Relaxed structures: monolayer MoSSe (Se side down) on Os(10-10)

The learned potential PET-MAD placed the sheet on the contact. DFT then relaxed the sheet and the contact's outer planes.

The sheet on a slab of the contact (Mo8Os48S8Se8), relaxed in r2SCAN+rVV10:
72
Lattice="0 5.6061 0 -12.9466 0 0 0 0 27.2965" pbc="T T F"
Os -10.789 0 7.021
Os -6.473 0 7.021
Os -2.158 0 7.021
Os -10.789 2.803 7.021
Os -6.473 2.803 7.021
Os -2.158 2.803 7.021
Os -8.631 1.401 7.646
Os -4.316 1.401 7.646
Os 0 1.401 7.646
Os -8.631 4.205 7.646
Os -4.316 4.205 7.646
Os 0 4.205 7.646
Os -10.789 1.401 9.214
Os -6.473 1.401 9.214
Os -2.158 1.401 9.214
Os -10.789 4.205 9.214
Os -6.473 4.205 9.214
Os -2.158 4.205 9.214
Os -8.631 0 9.975
Os -4.316 0 9.975
Os 0 0 9.975
Os -8.631 2.803 9.975
Os -4.316 2.803 9.975
Os 0 2.803 9.975
Os -10.789 0 11.62
Os -6.473 0 11.62
Os -2.158 0 11.62
Os -10.789 2.803 11.62
Os -6.473 2.803 11.62
Os -2.158 2.803 11.62
Os -8.631 1.401 12.353
Os -4.316 1.401 12.353
Os 0 1.401 12.353
Os -8.631 4.205 12.353
Os -4.316 4.205 12.353
Os 0 4.205 12.353
Os -2.151 1.343 13.914
Os -10.79 1.409 13.883
Os -6.482 1.475 13.906
Os -6.481 4.147 13.913
Os -10.787 4.21 13.883
Os -2.15 4.278 13.907
Os -8.565 0 14.595
Os -4.434 0.001 14.613
Os -4.199 2.804 14.612
Os -0.068 2.803 14.595
Os -12.84 5.599 14.648
Os -8.735 2.796 14.651
Se -11.72 0.083 16.983
Se -8.37 0.073 17.021
Se -5.062 0.079 17.032
Se -1.902 0.105 17.024
Se -9.88 2.886 16.982
Se -6.753 2.907 17.021
Se -3.588 2.882 17.033
Se -0.281 2.877 17.021
Mo -10.014 1.021 18.675
Mo -6.74 1.048 18.705
Mo -0.311 1.019 18.748
Mo -11.584 3.824 18.676
Mo -8.342 3.821 18.747
Mo -1.912 3.852 18.706
Mo -3.497 1.026 18.764
Mo -5.156 3.829 18.762
S -11.608 0.073 20.211
S -8.384 0.118 20.212
S -9.991 2.875 20.212
S -0.268 2.922 20.213
S -5.142 0.108 20.255
S -1.896 0.076 20.282
S -6.756 2.879 20.281
S -3.511 2.912 20.255

The sheet on a slab of the contact (Mo8Os60S8Se8), relaxed in r2SCAN+rVV10:
84
Lattice="0 5.6061 0 -12.9466 0 0 0 0 29.6543" pbc="T T F"
Os -10.789 1.401 7.024
Os -6.473 1.401 7.024
Os -2.158 1.401 7.024
Os -10.789 4.205 7.024
Os -6.473 4.205 7.024
Os -2.158 4.205 7.024
Os -8.631 0 7.666
Os -4.316 0 7.666
Os 0 0 7.666
Os -8.631 2.803 7.666
Os -4.316 2.803 7.666
Os 0 2.803 7.666
Os -10.789 0 9.237
Os -6.473 0 9.237
Os -2.158 0 9.237
Os -10.789 2.803 9.237
Os -6.473 2.803 9.237
Os -2.158 2.803 9.237
Os -8.631 1.401 9.993
Os -4.316 1.401 9.993
Os 0 1.401 9.993
Os -8.631 4.205 9.993
Os -4.316 4.205 9.993
Os 0 4.205 9.993
Os -10.789 1.401 11.591
Os -6.473 1.401 11.591
Os -2.158 1.401 11.591
Os -10.789 4.205 11.591
Os -6.473 4.205 11.591
Os -2.158 4.205 11.591
Os -8.631 0 12.355
Os -4.316 0 12.355
Os 0 0 12.355
Os -8.631 2.803 12.355
Os -4.316 2.803 12.355
Os 0 2.803 12.355
Os -10.789 0 13.966
Os -6.473 0 13.966
Os -2.158 0 13.966
Os -10.789 2.803 13.966
Os -6.473 2.803 13.966
Os -2.158 2.803 13.966
Os -8.631 1.401 14.704
Os -4.316 1.401 14.704
Os 0 1.401 14.704
Os -8.631 4.205 14.704
Os -4.316 4.205 14.704
Os 0 4.205 14.704
Os -2.156 1.406 16.236
Os -2.158 4.213 16.236
Os -10.795 1.35 16.259
Os -6.466 1.472 16.255
Os -6.467 4.152 16.26
Os -10.797 4.273 16.254
Os -4.371 0 16.952
Os -12.895 2.803 16.952
Os -8.727 2.802 16.963
Os -4.233 2.796 17.008
Os -8.536 5.605 16.962
Os -0.077 5.599 17.014
Se -1.265 0.079 19.329
Se -3.082 2.883 19.331
Se -11.086 0.096 19.355
Se -7.904 0.077 19.375
Se -4.597 0.069 19.371
Se -12.693 2.871 19.37
Se -9.383 2.88 19.373
Se -6.209 2.902 19.359
Mo -6.229 1.045 21.049
Mo -2.958 1.019 21.029
Mo -11.061 3.847 21.047
Mo -1.386 3.822 21.028
Mo -12.667 1.013 21.093
Mo -9.481 1.022 21.098
Mo -7.811 3.826 21.101
Mo -4.626 3.817 21.094
S -11.076 0.072 22.621
S -7.834 0.106 22.592
S -4.589 0.114 22.562
S -1.364 0.071 22.564
S -12.701 2.917 22.56
S -9.458 2.907 22.591
S -6.216 2.876 22.624
S -2.98 2.874 22.564
